Relaxed crystal structures

Li2Cr3SnO8 (R-3m), relaxed in r2SCAN:
{"group": "R-3m", "cell": {"a": 5.865, "c": 14.954}, "sites": [["Li", "6c", 0, 0, 0.3808], ["Cr", "9d", 0.5, 0, 0.5], ["Sn", "3a", 0, 0, 0], ["O", "6c", 0, 0, 0.2314], ["O", "18h", 0.1533, 0.8467, 0.0909]]}

LiFe2Cr3O8 (R-3m), relaxed in r2SCAN:
{"group": "R-3m", "cell": {"a": 5.849, "c": 14.148}, "sites": [["Fe", "6c", 0, 0, 0.3813], ["Cr", "9d", 0.5, 0, 0.5], ["Li", "3a", 0, 0, 0], ["O", "6c", 0, 0, 0.2422], ["O", "18h", 0.1582, 0.8418, 0.0913]]}

MgFe2Cr3O8 (R-3m), relaxed in r2SCAN:
{"group": "R-3m", "cell": {"a": 5.885, "c": 14.422}, "sites": [["Fe", "6c", 0, 0, 0.3781], ["Cr", "9d", 0.5, 0, 0.5], ["Mg", "3a", 0, 0, 0], ["O", "6c", 0, 0, 0.241], ["O", "18h", 0.1557, 0.8443, 0.0901]]}

Co2Cr3MoO8 (R-3m), relaxed in r2SCAN:
{"group": "R-3m", "cell": {"a": 5.966, "c": 14.436}, "sites": [["Co", "6c", 0, 0, 0.3752], ["Cr", "9d", 0.5, 0, 0.5], ["Mo", "3a", 0, 0, 0], ["O", "6c", 0, 0, 0.2384], ["O", "18h", 0.1572, 0.8428, 0.092]]}

CaFe2Cr3O8 (R-3m), relaxed in r2SCAN:
{"group": "R-3m", "cell": {"a": 5.928, "c": 15.094}, "sites": [["Fe", "6c", 0, 0, 0.3805], ["Cr", "9d", 0.5, 0, 0.5], ["Ca", "3a", 0, 0, 0], ["O", "6c", 0, 0, 0.2414], ["O", "18h", 0.1618, 0.8382, 0.0975]]}

NiMn2Cr3O8 (R-3m), relaxed in r2SCAN:
{"group": "R-3m", "cell": {"a": 5.905, "c": 14.577}, "sites": [["Mn", "6c", 0, 0, 0.3761], ["Cr", "9d", 0.5, 0, 0.5], ["Ni", "3a", 0, 0, 0], ["O", "6c", 0, 0, 0.2381], ["O", "18h", 0.1511, 0.8489, 0.0897]]}

ZnFe2Cr3O8 (R-3m), relaxed in r2SCAN:
{"group": "R-3m", "cell": {"a": 5.9, "c": 14.456}, "sites": [["Fe", "6c", 0, 0, 0.3779], ["Cr", "9d", 0.5, 0, 0.5], ["Zn", "3a", 0, 0, 0], ["O", "6c", 0, 0, 0.2408], ["O", "18h", 0.157, 0.843, 0.0912]]}
